Relaxed structures from a DFT study of one Ir atom on free-standing monolayer GaSe with one Se vacancy in the upper face

They can include metastable forms and reference structures, such as a clean host or a free molecule. Learned potentials proposed many of the starting structures, and made any amorphous part.

A slab (Ga32IrSe31, net moment 3 μB), relaxed in r2SCAN+rVV10:
64
Lattice="15.0029 0 0 -7.5014 12.9929 0 0 0 19" pbc="T T F"
Ir -0.006 2.316 6.367
Se 0 0.217 7.671
Se 5.635 3.246 7.783
Se 9.365 3.246 7.784
Se -3.761 6.533 7.814
Se -0.002 6.459 7.827
Se 3.758 6.534 7.813
Se 7.5 6.53 7.797
Se -1.872 9.723 7.814
Se 1.869 9.723 7.814
Se -3.726 12.97 7.763
Se 0 12.979 7.818
Se 3.726 12.969 7.767
Se -1.78 3.204 7.877
Se 1.776 3.206 7.874
Se -5.641 9.796 7.861
Se 5.638 9.796 7.863
Ga 3.796 4.369 8.932
Ga 7.5 4.362 8.945
Ga 11.202 4.37 8.935
Ga 1.928 1.01 9.025
Ga 13.076 1.008 9.027
Ga 5.617 1.071 8.954
Ga 9.384 1.071 8.956
Ga -1.862 7.574 8.992
Ga 1.858 7.573 8.992
Ga 5.642 7.612 8.992
Ga 9.357 7.613 8.99
Ga -3.718 10.838 9
Ga -0.001 10.806 8.978
Ga 3.715 10.836 9.002
Ga 7.501 10.903 9.038
Ga -0.001 4.382 9.115
Ga 5.617 1.069 11.386
Ga 9.384 1.069 11.387
Ga 3.703 4.262 11.391
Ga 11.297 4.261 11.393
Ga 7.5 4.377 11.377
Ga -1.854 7.534 11.428
Ga 1.85 7.534 11.428
Ga 5.655 7.676 11.422
Ga 9.343 7.677 11.421
Ga -3.73 10.813 11.437
Ga -0.002 10.786 11.413
Ga 3.725 10.811 11.439
Ga 7.498 11.674 11.425
Ga 1.803 0.741 11.465
Ga 13.197 0.737 11.466
Ga -0.002 4.248 11.524
Se 1.86 3.045 12.529
Se 13.141 3.042 12.53
Se 5.631 3.251 12.513
Se 9.369 3.251 12.515
Se 3.759 6.469 12.522
Se 11.239 6.471 12.522
Se 5.719 9.904 12.464
Se 9.276 9.909 12.46
Se -0.002 12.978 12.528
Se -0.002 6.439 12.633
Se 7.5 6.529 12.567
Se -1.866 9.695 12.58
Se 1.859 9.693 12.581
Se -3.678 12.956 12.629
Se 3.674 12.954 12.632

A slab (Ga32IrSe31, net moment 1 μB), relaxed in r2SCAN+rVV10:
64
Lattice="15.0029 0 0 -7.5014 12.9929 0 0 0 19" pbc="T T F"
Ir 5.511 11.844 6.264
Se 7.396 12.933 7.669
Se -1.872 3.256 7.935
Se 1.869 3.26 7.927
Se 5.627 3.251 7.936
Se 9.377 3.256 7.94
Se 0.002 6.507 7.935
Se 7.507 6.496 7.94
Se -5.618 9.746 7.934
Se -1.866 9.743 7.935
Se 1.876 9.746 7.939
Se 5.612 9.856 7.896
Se 3.838 12.927 7.895
Se -3.745 12.983 7.926
Se 3.744 6.496 7.959
Se 11.25 6.497 7.971
Se -0.005 12.99 7.959
Ga 1.811 1.046 8.984
Ga 5.613 1.089 9.099
Ga 9.385 1.087 9.076
Ga 13.202 1.067 9.051
Ga -0.001 4.347 9.095
Ga 3.748 4.319 9.099
Ga 7.499 4.332 9.103
Ga 11.257 4.321 9.11
Ga -1.866 7.585 9.109
Ga 1.867 7.587 9.111
Ga 5.633 7.586 9.076
Ga 9.369 7.591 9.11
Ga -3.738 10.82 9.095
Ga 0.002 10.818 9.111
Ga 7.525 10.902 9.053
Ga 3.719 10.811 9.15
Ga 1.583 0.913 11.457
Ga 13.4 0.952 11.507
Ga 5.578 1.088 11.528
Ga 9.427 1.089 11.524
Ga -0.003 4.329 11.525
Ga 3.729 4.288 11.529
Ga 7.499 4.332 11.538
Ga 11.273 4.294 11.542
Ga -1.867 7.585 11.543
Ga 1.867 7.589 11.545
Ga 5.655 7.623 11.524
Ga 9.354 7.619 11.542
Ga -3.755 10.827 11.525
Ga 0.003 10.817 11.545
Ga 7.525 11.139 11.508
Ga 3.747 10.827 11.577
Se 3.62 0.011 12.623
Se 1.818 3.129 12.622
Se 7.499 0.006 12.665
Se 11.377 0.023 12.655
Se -1.823 3.156 12.663
Se 5.615 3.244 12.7
Se 9.382 3.249 12.699
Se 0.002 6.485 12.703
Se 3.754 6.494 12.665
Se 7.503 6.505 12.7
Se 11.25 6.497 12.678
Se 1.871 9.743 12.736
Se -5.68 9.839 12.663
Se -1.884 9.753 12.703
Se 5.709 9.847 12.653

A slab (Ga32IrSe31, net moment 3 μB), relaxed in r2SCAN+rVV10:
64
Lattice="15.0029 0 0 -7.5014 12.9929 0 0 0 19" pbc="T T F"
Se 7.5 0.002 7.149
Se 15.001 0 7.103
Se 5.625 3.249 7.146
Se 9.374 3.249 7.146
Se -1.879 3.26 7.135
Se 1.875 3.26 7.135
Se -0.001 6.498 7.147
Se 3.751 6.496 7.149
Se 7.5 6.496 7.146
Se 11.25 6.496 7.149
Se -5.618 9.737 7.133
Se -1.876 9.744 7.145
Se 1.872 9.744 7.144
Se 5.614 9.737 7.133
Se -3.742 12.989 7.137
Se 3.738 12.989 7.135
Ga 1.871 1.082 8.267
Ga 5.625 1.086 8.307
Ga 9.374 1.086 8.307
Ga 13.127 1.082 8.266
Ga -0.002 4.332 8.303
Ga 3.75 4.33 8.307
Ga 7.499 4.332 8.306
Ga 11.248 4.331 8.307
Ga -1.878 7.579 8.306
Ga 1.875 7.58 8.305
Ga 5.626 7.578 8.307
Ga 9.374 7.578 8.307
Ga -3.751 10.826 8.302
Ga -0.001 10.828 8.304
Ga 3.747 10.826 8.302
Ga 7.499 10.827 8.262
Ga 1.828 1.058 10.716
Ga 5.622 1.084 10.739
Ga 9.378 1.084 10.738
Ga 13.171 1.058 10.714
Ga -0.001 4.328 10.735
Ga 3.748 4.329 10.739
Ga 7.5 4.332 10.738
Ga 11.252 4.329 10.739
Ga -1.877 7.581 10.737
Ga 1.874 7.581 10.736
Ga 5.627 7.583 10.739
Ga 9.373 7.582 10.739
Ga -3.756 10.83 10.734
Ga -0.002 10.827 10.736
Ga 3.752 10.829 10.735
Ga 7.5 10.878 10.709
Ir 7.499 12.99 11.816
Se 3.736 0 11.883
Se 7.5 0 11.894
Se 11.263 0 11.883
Se -1.87 3.238 11.884
Se 1.868 3.238 11.886
Se 5.624 3.249 11.897
Se 9.376 3.249 11.897
Se -3.752 6.497 11.895
Se -0.001 6.495 11.89
Se 3.749 6.497 11.895
Se 7.5 6.497 11.897
Se -1.88 9.747 11.892
Se 1.876 9.747 11.892
Se 5.631 9.757 11.884
Se 9.368 9.757 11.884

A slab (Ga32IrSe31, net moment 3 μB), relaxed in r2SCAN+rVV10:
64
Lattice="15.0029 0 0 -7.5014 12.9929 0 0 0 19" pbc="T T F"
Se 14.985 0.009 6.516
Se 3.74 0.002 7.597
Se 1.871 3.246 7.599
Se 9.392 3.238 7.644
Se 5.635 3.251 7.643
Se 7.502 6.485 7.643
Se -1.884 9.749 7.644
Se 5.626 9.749 7.598
Se 9.37 9.75 7.593
Se 7.516 0.008 7.669
Se -1.835 3.201 7.707
Se -0.003 6.493 7.653
Se 3.756 6.492 7.693
Se 11.252 6.479 7.669
Se 1.877 9.749 7.654
Se 3.812 12.981 7.71
Ga 1.527 0.884 8.333
Ga 7.501 11.225 8.332
Ga 13.561 0.834 8.407
Ga 5.596 1.086 8.789
Ga 9.418 1.087 8.817
Ga 0.037 4.317 8.804
Ga 3.738 4.287 8.799
Ga 7.515 4.322 8.803
Ga 11.269 4.292 8.816
Ga -1.875 7.585 8.8
Ga 1.862 7.586 8.806
Ga 5.657 7.612 8.799
Ga 9.358 7.603 8.788
Ga -3.787 10.846 8.758
Ga -0.006 10.823 8.801
Ga 3.783 10.801 8.805
Ir -7.372 12.916 10.173
Ga 5.614 1.106 11.221
Ga 9.386 1.099 11.243
Ga 3.768 4.325 11.231
Ga 7.514 4.323 11.237
Ga 11.242 4.313 11.242
Ga 0.016 4.353 11.238
Ga -1.894 7.608 11.229
Ga 1.846 7.595 11.235
Ga 5.639 7.566 11.231
Ga 9.349 7.576 11.22
Ga -0.035 10.829 11.229
Ga 3.742 10.802 11.238
Ga -3.832 10.872 11.187
Ga 13.375 0.942 11.388
Ga 1.694 1.158 11.432
Ga 7.347 10.944 11.433
Se 3.695 0.048 12.361
Se 7.491 0.008 12.382
Se 11.309 0.003 12.352
Se 9.379 3.246 12.425
Se 13.153 3.199 12.354
Se 5.636 3.253 12.403
Se -0.028 6.518 12.404
Se 3.744 6.499 12.367
Se 7.501 6.484 12.402
Se 11.239 6.5 12.381
Se -1.946 9.785 12.372
Se 1.843 9.758 12.403
Se 9.308 9.766 12.364
Se 1.885 3.322 12.483
Se 5.567 9.698 12.484

A slab (Ga32IrSe31, net moment 3 μB), relaxed in r2SCAN+rVV10:
64
Lattice="15.0029 0 0 -7.5014 12.9929 0 0 0 19" pbc="T T F"
Se 0.069 0.086 6.53
Se 11.161 0.085 6.572
Se 5.588 9.644 6.694
Se 3.76 0.002 6.95
Se 1.883 3.359 6.921
Se 7.469 0.004 6.994
Se 5.636 3.257 6.971
Se 9.375 3.278 6.995
Se -0.018 6.577 7.001
Se -1.933 9.762 7.02
Se -1.857 3.23 7.116
Se 3.775 6.545 7.097
Se 7.466 6.517 7.126
Se 11.216 6.545 7.054
Se 1.961 9.843 7.256
Se 9.165 9.848 7.307
Ga 13.124 0.846 7.906
Ga 1.801 1.115 7.917
Ga 9.445 1.045 8.036
Ga 4.03 11.064 8.005
Ga 7.088 11.125 8.004
Ga 5.602 1.1 8.139
Ga 3.773 4.333 8.141
Ga 7.496 4.304 8.183
Ga 11.244 4.344 8.169
Ga 0.031 4.404 8.158
Ga -1.898 7.613 8.2
Ga 1.868 7.593 8.215
Ga 5.62 7.729 8.23
Ga -3.804 10.873 8.179
Ga -0.055 10.861 8.187
Ga 9.338 7.595 8.261
Ir 5.565 12.046 9.759
Ga 1.72 1.223 10.398
Ga 9.494 0.964 10.492
Ga 14.126 1.049 10.558
Ga 5.568 1.079 10.573
Ga 7.535 4.222 10.604
Ga 3.796 4.291 10.561
Ga 11.282 4.258 10.588
Ga 0.051 4.429 10.589
Ga 1.849 7.525 10.625
Ga -1.911 7.604 10.642
Ga -0.078 10.848 10.6
Ga -3.834 10.877 10.59
Ga 9.357 7.492 10.674
Ga 5.632 7.575 10.726
Ga 4 10.634 11.04
Ga 7.061 10.684 11.039
Se -1.742 3.124 11.613
Se 7.503 0.02 11.698
Se 11.431 0.002 11.654
Se 3.53 0.077 11.652
Se 9.434 3.122 11.713
Se 1.901 3.278 11.714
Se 1.859 9.731 11.699
Se 9.231 9.784 11.703
Se 5.63 3.203 11.775
Se 3.73 6.421 11.754
Se 7.502 6.37 11.791
Se 11.269 6.433 11.812
Se -0.035 6.535 11.829
Se -1.965 9.785 11.8
Se 5.566 9.334 12.47

A slab (Ga32IrSe31, net moment 3 μB), relaxed in r2SCAN+rVV10:
64
Lattice="15.0029 0 0 -7.5014 12.9929 0 0 0 19" pbc="T T F"
Se 5.596 9.204 6.677
Se -0.039 0.211 7.109
Se 11.252 0.185 7.314
Ir 5.676 11.375 7.41
Se 1.856 3.19 7.541
Se 5.626 3.212 7.523
Se 9.385 3.224 7.55
Se -1.877 3.374 7.526
Se 7.57 6.408 7.528
Se -3.749 6.534 7.545
Se 0.02 6.531 7.509
Se -1.843 9.742 7.533
Se -5.607 9.757 7.505
Se 1.912 9.758 7.509
Se -3.755 12.96 7.545
Se 3.697 6.384 7.552
Se 0.018 12.979 7.576
Ga 13.184 1.138 8.52
Ga 5.633 7.585 8.487
Ga 1.786 0.986 8.646
Ga 5.614 1.067 8.701
Ga 9.4 1.069 8.721
Ga 3.736 4.241 8.705
Ga 7.497 4.278 8.704
Ga 0.028 4.378 8.678
Ga 11.234 4.37 8.695
Ga -1.85 7.584 8.698
Ga 1.885 7.598 8.682
Ga 9.377 7.606 8.688
Ga -3.727 10.791 8.695
Ga 0.038 10.797 8.703
Ga 3.736 10.876 8.704
Ga 7.6 10.915 8.708
Ga 13.256 1.052 10.982
Ga 5.667 7.701 10.951
Ga 1.537 0.844 11.096
Ga 5.578 1.086 11.131
Ga 0.028 4.345 11.103
Ga 3.729 4.253 11.126
Ga 7.474 4.322 11.128
Ga 11.244 4.34 11.121
Ga -1.848 7.583 11.135
Ga 1.883 7.602 11.112
Ga 9.366 7.644 11.117
Ga -3.732 10.81 11.127
Ga 0.034 10.812 11.136
Ga 3.742 10.87 11.131
Ga 7.638 11.229 11.141
Ga 9.426 1.099 11.153
Se 5.742 9.899 12.143
Se 3.628 0 12.217
Se 1.804 3.1 12.221
Se -1.833 3.186 12.208
Se 3.811 6.523 12.155
Se 7.461 6.546 12.193
Se 7.511 0.003 12.266
Se 11.392 0.05 12.256
Se 5.613 3.234 12.322
Se 9.376 3.266 12.298
Se -3.752 6.52 12.277
Se 0.03 6.493 12.295
Se -1.85 9.748 12.3
Se 1.91 9.75 12.323
Se -5.644 9.827 12.296

A slab (Ga32IrSe31, net moment 3 μB), relaxed in r2SCAN+rVV10:
64
Lattice="15.0029 0 0 -7.5014 12.9929 0 0 0 19" pbc="T T F"
Se 0.435 0.306 6.588
Se 5.362 9.671 7.331
Ir 6.178 12.067 7.413
Se 3.593 12.911 7.478
Se 9.369 3.241 7.64
Se 13.119 3.198 7.591
Se 1.911 3.335 7.607
Se 5.635 3.259 7.602
Se -0.03 6.463 7.585
Se 3.776 6.528 7.645
Se 7.511 6.51 7.638
Se -1.91 9.706 7.595
Se 1.742 9.691 7.59
Se 9.384 9.711 7.584
Se -3.67 12.95 7.603
Se -0.008 12.985 7.627
Se 11.247 6.464 7.658
Ga 1.794 1.032 8.481
Ga 13.131 1.007 8.699
Ga 3.643 10.766 8.692
Ga 5.631 1.099 8.774
Ga 9.347 1.081 8.799
Ga -0.025 4.316 8.751
Ga 7.486 4.337 8.789
Ga 11.269 4.286 8.787
Ga 3.783 4.354 8.78
Ga 1.833 7.548 8.758
Ga -1.87 7.559 8.782
Ga 9.387 7.584 8.8
Ga 5.656 7.665 8.766
Ga -3.752 10.782 8.769
Ga -0.065 10.806 8.773
Ga 7.623 10.876 8.823
Ga 1.507 0.805 10.97
Ga 13.224 1.038 11.149
Ga 3.761 10.825 11.127
Ga 5.564 1.091 11.195
Ga 9.376 1.076 11.229
Ga -0.024 4.305 11.177
Ga 3.727 4.274 11.198
Ga 7.466 4.329 11.224
Ga 11.251 4.287 11.219
Ga -1.862 7.56 11.218
Ga 1.857 7.56 11.187
Ga 9.356 7.618 11.232
Ga 5.656 7.664 11.204
Ga -3.753 10.783 11.2
Ga -0.02 10.811 11.201
Ga 7.614 11.15 11.257
Se 3.571 0.005 12.2
Se 1.79 3.035 12.183
Se 3.755 6.499 12.317
Se 1.894 9.744 12.321
Se 5.701 9.897 12.299
Se 3.82 12.976 12.316
Se 5.595 3.232 12.398
Se 9.356 3.24 12.379
Se 13.155 3.168 12.372
Se 0.008 6.455 12.374
Se 7.483 6.513 12.37
Se 11.248 6.479 12.36
Se -1.876 9.727 12.385
Se -5.64 9.799 12.412
Se -0.036 12.981 12.354

A slab (Ga32IrSe31, net moment 3 μB), relaxed in r2SCAN+rVV10:
64
Lattice="15.0029 0 0 -7.5014 12.9929 0 0 0 19" pbc="T T F"
Se 10.771 0.237 6.677
Se -7.339 12.843 7.109
Se 5.79 9.64 7.309
Ir 5.183 12.198 7.405
Se -1.858 3.24 7.507
Se 1.846 3.245 7.545
Se 5.595 3.254 7.523
Se 9.332 3.338 7.527
Se -3.72 6.467 7.546
Se 0.012 6.508 7.533
Se -5.523 9.673 7.53
Se -1.836 9.728 7.51
Se 1.903 9.752 7.509
Se -3.807 12.99 7.539
Se -0.123 12.988 7.549
Se 3.747 6.506 7.577
Se 7.482 6.506 7.552
Ga 9.384 1.073 8.487
Ga 7.571 10.841 8.53
Ga 1.752 1.038 8.645
Ga 5.543 1.102 8.703
Ga 13.264 1.101 8.7
Ga 3.731 4.314 8.701
Ga 7.453 4.342 8.704
Ga 11.273 4.303 8.688
Ga -0.02 4.351 8.694
Ga 9.399 7.535 8.696
Ga -1.859 7.582 8.698
Ga 1.865 7.61 8.703
Ga 5.623 7.596 8.723
Ga -3.696 10.814 8.679
Ga 0.02 10.811 8.681
Ga 3.785 10.77 8.705
Ga 9.497 1.043 10.95
Ga 7.537 10.97 10.992
Ga 1.512 0.891 11.095
Ga 13.533 0.98 11.136
Ga 5.55 1.09 11.125
Ga -0.006 4.337 11.127
Ga 3.73 4.274 11.132
Ga 7.481 4.301 11.128
Ga 11.302 4.274 11.117
Ga -1.859 7.584 11.135
Ga 1.876 7.599 11.137
Ga 9.378 7.559 11.122
Ga -3.724 10.829 11.104
Ga 0.023 10.807 11.112
Ga 3.782 10.778 11.132
Ga 5.665 7.605 11.156
Se 11.437 0.005 12.14
Se 7.553 0.023 12.156
Se 1.814 3.124 12.217
Se 9.398 3.174 12.193
Se -5.662 9.805 12.207
Se -3.907 12.99 12.223
Se -1.813 3.171 12.294
Se 5.608 3.231 12.321
Se -3.733 6.469 12.277
Se 0.014 6.497 12.3
Se 3.758 6.49 12.266
Se 7.517 6.475 12.299
Se -1.863 9.755 12.295
Se 1.894 9.755 12.323
Se 5.74 9.831 12.259
